Relaxed surfaces of HfS (P-6m2)

Miller indices refer to the conventional cell with roughly a = 3.4 Å, c = 3.4 Å. A slab's termination, or an adsorbate's site, needn't be the most stable one. Unless it was free, the lattice is the bulk crystal's, which may come from another functional.

A (10-10) slab with C added as an adsorbate (CHf12S12), relaxed in RPBE with the first 12 atoms held:
25
Lattice="0 6.9555 0 -6.84 -3.4778 0 0 0 21.9109" pbc="T T F"
S -5.13 -1.739 6.219
S -5.13 1.739 6.219
S -1.71 1.739 6.219
S -1.71 5.217 6.219
Hf -3.42 0 7.249
Hf 0 0 7.249
Hf -3.42 3.478 7.249
Hf 0 3.478 7.249
S -3.42 -1.739 9.212
S -3.42 1.739 9.212
S 0 1.739 9.212
S 0 5.217 9.212
Hf -5.13 0.046 10.164
Hf -5.13 3.432 10.164
Hf -1.71 0 10.254
Hf -1.71 3.478 10.254
S -5.13 -1.739 11.906
S -5.13 1.739 12.235
S -1.736 1.739 12.326
S -1.683 5.217 12.326
Hf -6.696 -3.343 13.132
Hf -6.696 -0.135 13.132
Hf -3.563 -0.136 13.133
Hf -3.563 3.613 13.133
C -5.131 -1.739 13.875

A (10-10) slab with O added as an adsorbate (Hf12OS12), relaxed in RPBE with the first 12 atoms held:
25
Lattice="0 6.9555 0 -6.84 -3.4778 0 0 0 21.9109" pbc="T T F"
S -5.13 -1.739 6.219
S -5.13 1.739 6.219
S -1.71 1.739 6.219
S -1.71 5.217 6.219
Hf -3.42 0 7.249
Hf 0 0 7.249
Hf -3.42 3.478 7.249
Hf 0 3.478 7.249
S -3.42 -1.739 9.212
S -3.42 1.739 9.212
S 0 1.739 9.212
S 0 5.217 9.212
Hf -5.136 -0.01 10.205
Hf -1.704 0.01 10.205
Hf -5.136 3.487 10.205
Hf -1.704 3.468 10.205
S -5.132 1.739 12.128
S -1.708 5.217 12.128
S -5.197 -1.739 12.265
S -1.643 1.739 12.265
Hf -3.42 0 12.974
Hf -3.42 3.478 12.974
Hf 0 3.662 13.393
Hf 0 6.771 13.393
O 0 5.217 14.646
